Relaxed structures from a DFT study of the reaction NH3 → NH2* + H* (dissociative adsorption) on bare Ir(111)

They can include metastable forms and reference structures, such as a clean host or a free molecule. Learned potentials proposed many of the starting structures, and made any amorphous part.

A slab (H3Ir64N), relaxed in r2SCAN+rVV10 with the first 32 atoms held:
68
Lattice="10.8437 0 0 -5.4218 9.3909 0 0 0 22.5" pbc="T T F"
Ir 0 1.565 6
Ir 2.711 1.565 6
Ir 5.422 1.565 6
Ir 8.133 1.565 6
Ir -1.355 3.913 6
Ir 1.355 3.913 6
Ir 4.066 3.913 6
Ir 6.777 3.913 6
Ir -2.711 6.261 6
Ir 0 6.261 6
Ir 2.711 6.261 6
Ir 5.422 6.261 6
Ir -4.066 8.608 6
Ir -1.355 8.608 6
Ir 1.355 8.608 6
Ir 4.066 8.608 6
Ir 1.355 0.783 8.213
Ir 4.066 0.783 8.213
Ir 6.777 0.783 8.213
Ir 9.488 0.783 8.213
Ir 0 3.13 8.213
Ir 2.711 3.13 8.213
Ir 5.422 3.13 8.213
Ir 8.133 3.13 8.213
Ir -1.356 5.478 8.213
Ir 1.355 5.478 8.213
Ir 4.066 5.478 8.213
Ir 6.777 5.478 8.213
Ir -2.711 7.826 8.213
Ir 0 7.826 8.213
Ir 2.711 7.826 8.213
Ir 5.422 7.826 8.213
Ir -0.002 0.003 10.388
Ir 2.707 0.002 10.389
Ir 5.419 0.002 10.392
Ir 8.13 0.002 10.391
Ir 6.774 2.349 10.392
Ir -1.354 2.352 10.392
Ir 1.353 2.359 10.415
Ir 4.059 2.352 10.391
Ir -2.712 4.697 10.388
Ir 0.006 4.692 10.415
Ir 2.701 4.692 10.416
Ir 5.418 4.697 10.389
Ir -1.358 7.043 10.388
Ir 1.353 7.039 10.392
Ir 4.063 7.044 10.389
Ir 6.774 7.045 10.392
Ir -0.014 1.548 12.566
Ir 2.725 1.549 12.566
Ir 5.424 1.564 12.569
Ir 8.131 1.564 12.569
Ir -1.377 3.909 12.566
Ir 4.088 3.909 12.566
Ir 6.778 3.914 12.568
Ir -2.712 6.261 12.569
Ir -0.008 6.28 12.565
Ir 2.719 6.281 12.566
Ir 5.424 6.261 12.569
Ir -4.066 8.607 12.569
Ir -1.356 8.607 12.568
Ir 1.356 8.609 12.569
Ir 4.068 8.607 12.568
Ir 1.357 3.912 12.654
N 1.353 3.913 14.792
H 1.346 2.957 15.135
H 0.527 4.397 15.133
H 2.184 4.386 15.137

A slab (H3Ir64N), relaxed in r2SCAN+rVV10 with the first 32 atoms held:
68
Lattice="10.8437 0 0 -5.4218 9.3909 0 0 0 22.5" pbc="T T F"
Ir 0 1.565 6
Ir 2.711 1.565 6
Ir 5.422 1.565 6
Ir 8.133 1.565 6
Ir -1.356 3.913 6
Ir 1.356 3.913 6
Ir 4.066 3.913 6
Ir 6.777 3.913 6
Ir -2.711 6.261 6
Ir 0 6.261 6
Ir 2.711 6.261 6
Ir 5.422 6.261 6
Ir -4.066 8.608 6
Ir -1.356 8.608 6
Ir 1.356 8.608 6
Ir 4.066 8.608 6
Ir 1.356 0.783 8.214
Ir 4.066 0.783 8.214
Ir 6.777 0.783 8.214
Ir 9.488 0.783 8.214
Ir 0 3.13 8.214
Ir 2.711 3.13 8.214
Ir 5.422 3.13 8.214
Ir 8.133 3.13 8.214
Ir -1.356 5.478 8.214
Ir 1.356 5.478 8.214
Ir 4.066 5.478 8.214
Ir 6.777 5.478 8.214
Ir -2.711 7.826 8.214
Ir 0 7.826 8.214
Ir 2.711 7.826 8.214
Ir 5.422 7.826 8.214
Ir 0.002 0.005 10.392
Ir 2.709 0.01 10.416
Ir 5.415 0.004 10.392
Ir 8.13 0.001 10.392
Ir -1.357 2.35 10.389
Ir 1.361 2.344 10.416
Ir 4.056 2.344 10.416
Ir 6.773 2.35 10.389
Ir -0.002 4.695 10.389
Ir 2.708 4.692 10.392
Ir 5.419 4.696 10.389
Ir 8.129 4.698 10.393
Ir -4.068 7.046 10.389
Ir -1.359 7.045 10.389
Ir 1.353 7.045 10.392
Ir 4.064 7.045 10.392
Ir -0.021 1.562 12.567
Ir 5.443 1.561 12.567
Ir 8.133 1.566 12.568
Ir -1.357 3.913 12.57
Ir 1.348 3.933 12.566
Ir 4.074 3.934 12.566
Ir 6.779 3.913 12.569
Ir -2.71 6.259 12.569
Ir -0.001 6.26 12.568
Ir 2.711 6.262 12.57
Ir 5.424 6.26 12.568
Ir -4.081 8.591 12.566
Ir -1.341 8.592 12.567
Ir 1.358 8.607 12.569
Ir 4.066 8.608 12.57
Ir 2.711 1.565 12.654
N 2.708 1.566 14.792
H 2.674 0.61 15.135
H 3.552 2.014 15.136
H 1.897 2.073 15.134

A slab (H3Ir64N), relaxed in r2SCAN+rVV10 with the first 32 atoms held:
68
Lattice="10.8437 0 0 -5.4218 9.3909 0 0 0 22.5" pbc="T T F"
Ir 0 1.565 6
Ir 2.711 1.565 6
Ir 5.422 1.565 6
Ir 8.133 1.565 6
Ir -1.355 3.913 6
Ir 1.355 3.913 6
Ir 4.066 3.913 6
Ir 6.777 3.913 6
Ir -2.711 6.261 6
Ir 0 6.261 6
Ir 2.711 6.261 6
Ir 5.422 6.261 6
Ir -4.066 8.608 6
Ir -1.355 8.608 6
Ir 1.355 8.608 6
Ir 4.066 8.608 6
Ir 1.355 0.783 8.213
Ir 4.066 0.783 8.213
Ir 6.777 0.783 8.213
Ir 9.488 0.783 8.213
Ir 0 3.13 8.213
Ir 2.711 3.13 8.213
Ir 5.422 3.13 8.213
Ir 8.133 3.13 8.213
Ir -1.356 5.478 8.213
Ir 1.355 5.478 8.213
Ir 4.066 5.478 8.213
Ir 6.777 5.478 8.213
Ir -2.711 7.826 8.213
Ir 0 7.826 8.213
Ir 2.711 7.826 8.213
Ir 5.422 7.826 8.213
Ir 2.708 0.002 10.387
Ir 5.419 0.004 10.386
Ir 8.133 0 10.388
Ir 10.84 -0.001 10.375
Ir -1.356 2.356 10.395
Ir 1.352 2.357 10.397
Ir 4.06 2.355 10.393
Ir 6.777 2.351 10.393
Ir -2.694 4.684 10.42
Ir -0.001 4.695 10.394
Ir 2.691 4.687 10.429
Ir 5.419 4.691 10.403
Ir -1.362 7.044 10.383
Ir 1.362 7.041 10.383
Ir 4.064 7.032 10.391
Ir 6.771 7.031 10.387
Ir 0.003 1.492 12.532
Ir -0.003 6.336 12.54
Ir 2.718 1.554 12.569
Ir 5.424 1.564 12.569
Ir 8.125 1.555 12.569
Ir 4.06 3.871 12.596
Ir 6.802 3.898 12.572
Ir -2.712 6.267 12.565
Ir 2.685 6.286 12.592
Ir 5.454 6.276 12.594
Ir -4.063 8.597 12.562
Ir -1.363 8.62 12.563
Ir 1.363 8.621 12.565
Ir 4.066 8.613 12.564
Ir -1.342 3.929 12.67
Ir 1.323 3.914 12.665
H 4.074 5.473 13.594
N -0.008 3.875 14.271
H -0.013 3.04 14.847
H -0.003 4.704 14.858

A slab (H3Ir64N), relaxed in r2SCAN+rVV10 with the first 32 atoms held:
68
Lattice="10.8437 0 0 -5.4218 9.3909 0 0 0 22.5" pbc="T T F"
Ir 0 1.565 6
Ir 2.711 1.565 6
Ir 5.422 1.565 6
Ir 8.133 1.565 6
Ir -1.355 3.913 6
Ir 1.355 3.913 6
Ir 4.066 3.913 6
Ir 6.777 3.913 6
Ir -2.711 6.261 6
Ir 0 6.261 6
Ir 2.711 6.261 6
Ir 5.422 6.261 6
Ir -4.066 8.608 6
Ir -1.355 8.608 6
Ir 1.355 8.608 6
Ir 4.066 8.608 6
Ir 1.355 0.783 8.213
Ir 4.066 0.783 8.213
Ir 6.777 0.783 8.213
Ir 9.488 0.783 8.213
Ir 0 3.13 8.213
Ir 2.711 3.13 8.213
Ir 5.422 3.13 8.213
Ir 8.133 3.13 8.213
Ir -1.356 5.478 8.213
Ir 1.355 5.478 8.213
Ir 4.066 5.478 8.213
Ir 6.777 5.478 8.213
Ir -2.711 7.826 8.213
Ir 0 7.826 8.213
Ir 2.711 7.826 8.213
Ir 5.422 7.826 8.213
Ir 2.708 0.005 10.387
Ir 5.419 0.006 10.387
Ir 8.132 0.002 10.386
Ir 10.841 0.001 10.375
Ir 6.777 2.348 10.393
Ir -1.353 2.356 10.398
Ir 1.353 2.357 10.403
Ir 4.058 2.35 10.396
Ir -2.693 4.684 10.42
Ir 0.002 4.693 10.396
Ir 2.687 4.68 10.432
Ir 5.417 4.686 10.397
Ir -1.361 7.043 10.384
Ir 1.358 7.042 10.382
Ir 4.063 7.032 10.386
Ir 6.776 7.033 10.386
Ir -0.012 1.484 12.536
Ir 0 6.335 12.539
Ir 2.719 1.524 12.593
Ir 5.438 1.557 12.572
Ir 8.127 1.556 12.569
Ir 4.094 3.925 12.595
Ir 6.786 3.907 12.569
Ir -2.717 6.268 12.565
Ir 2.717 6.288 12.568
Ir 5.424 6.261 12.565
Ir -4.064 8.594 12.562
Ir -1.361 8.617 12.563
Ir 1.364 8.619 12.564
Ir 4.068 8.594 12.563
Ir -1.347 3.927 12.661
Ir 1.307 3.947 12.712
H 2.715 3.133 13.616
N -0.068 3.893 14.292
H -0.063 3.056 14.867
H -0.088 4.719 14.88

A slab (H3Ir64N), relaxed in r2SCAN+rVV10 with the first 32 atoms held:
68
Lattice="10.8437 0 0 -5.4218 9.3909 0 0 0 22.5" pbc="T T F"
Ir 0 1.565 6
Ir 2.711 1.565 6
Ir 5.422 1.565 6
Ir 8.133 1.565 6
Ir -1.355 3.913 6
Ir 1.355 3.913 6
Ir 4.066 3.913 6
Ir 6.777 3.913 6
Ir -2.711 6.261 6
Ir 0 6.261 6
Ir 2.711 6.261 6
Ir 5.422 6.261 6
Ir -4.066 8.608 6
Ir -1.355 8.608 6
Ir 1.355 8.608 6
Ir 4.066 8.608 6
Ir 1.355 0.783 8.213
Ir 4.066 0.783 8.213
Ir 6.777 0.783 8.213
Ir 9.488 0.783 8.213
Ir 0 3.13 8.213
Ir 2.711 3.13 8.213
Ir 5.422 3.13 8.213
Ir 8.133 3.13 8.213
Ir -1.356 5.478 8.213
Ir 1.355 5.478 8.213
Ir 4.066 5.478 8.213
Ir 6.777 5.478 8.213
Ir -2.711 7.826 8.213
Ir 0 7.826 8.213
Ir 2.711 7.826 8.213
Ir 5.422 7.826 8.213
Ir 2.708 0.003 10.387
Ir 5.42 0.004 10.387
Ir 8.132 0.003 10.387
Ir 10.841 0 10.375
Ir 6.779 2.348 10.391
Ir -1.356 2.357 10.397
Ir 1.354 2.361 10.4
Ir 4.059 2.351 10.393
Ir -2.694 4.685 10.421
Ir 0.001 4.697 10.396
Ir 2.691 4.686 10.427
Ir 5.418 4.69 10.398
Ir -1.359 7.042 10.382
Ir 1.358 7.04 10.384
Ir 4.062 7.032 10.386
Ir 6.775 7.032 10.386
Ir 0.005 1.493 12.532
Ir -0.009 6.34 12.54
Ir 2.72 1.541 12.568
Ir 5.426 1.566 12.568
Ir 8.126 1.555 12.569
Ir 4.089 3.893 12.6
Ir 6.785 3.906 12.569
Ir -2.714 6.27 12.565
Ir 2.718 6.3 12.596
Ir 5.439 6.268 12.565
Ir -4.063 8.596 12.562
Ir -1.364 8.618 12.564
Ir 1.365 8.621 12.565
Ir 4.067 8.597 12.561
Ir -1.346 3.928 12.661
Ir 1.312 3.905 12.72
H 2.707 4.697 13.626
N -0.069 3.876 14.294
H -0.092 3.04 14.869
H -0.065 4.703 14.882

A slab (H3Ir64N), relaxed in r2SCAN+rVV10 with the first 32 atoms held:
68
Lattice="10.8437 0 0 -5.4218 9.3909 0 0 0 22.5" pbc="T T F"
Ir 0 1.565 6
Ir 2.711 1.565 6
Ir 5.422 1.565 6
Ir 8.133 1.565 6
Ir -1.356 3.913 6
Ir 1.356 3.913 6
Ir 4.066 3.913 6
Ir 6.777 3.913 6
Ir -2.711 6.261 6
Ir 0 6.261 6
Ir 2.711 6.261 6
Ir 5.422 6.261 6
Ir -4.066 8.608 6
Ir -1.356 8.608 6
Ir 1.356 8.608 6
Ir 4.066 8.608 6
Ir 1.356 0.783 8.214
Ir 4.066 0.783 8.214
Ir 6.777 0.783 8.214
Ir 9.488 0.783 8.214
Ir 0 3.13 8.214
Ir 2.711 3.13 8.214
Ir 5.422 3.13 8.214
Ir 8.133 3.13 8.214
Ir -1.356 5.478 8.214
Ir 1.356 5.478 8.214
Ir 4.066 5.478 8.214
Ir 6.777 5.478 8.214
Ir -2.711 7.826 8.214
Ir 0 7.826 8.214
Ir 2.711 7.826 8.214
Ir 5.422 7.826 8.214
Ir 0.001 0.012 10.396
Ir 2.705 0.011 10.396
Ir 5.414 0.002 10.393
Ir 8.135 0.001 10.393
Ir -1.332 2.337 10.423
Ir 4.038 2.338 10.423
Ir 6.774 2.341 10.399
Ir 1.354 2.358 10.414
Ir -0.001 4.693 10.395
Ir 2.707 4.694 10.394
Ir 5.411 4.681 10.392
Ir 8.138 4.681 10.391
Ir -1.356 7.04 10.391
Ir 1.353 7.042 10.386
Ir 4.061 7.041 10.393
Ir 6.774 7.042 10.375
Ir -4.066 8.527 12.527
Ir 5.415 1.558 12.572
Ir 8.139 1.559 12.571
Ir -1.373 3.916 12.566
Ir 4.082 3.917 12.566
Ir 6.778 3.912 12.568
Ir 1.355 3.994 12.619
Ir -2.712 6.245 12.565
Ir 5.424 6.245 12.565
Ir -0.017 6.288 12.561
Ir 2.728 6.289 12.562
Ir -1.348 8.602 12.57
Ir 1.355 8.615 12.568
Ir 4.06 8.602 12.57
Ir 0.017 1.57 12.673
Ir 2.693 1.568 12.672
H 1.354 4.186 14.2
N 1.355 1.45 14.269
H 1.355 0.602 14.826
H 1.356 2.271 14.863
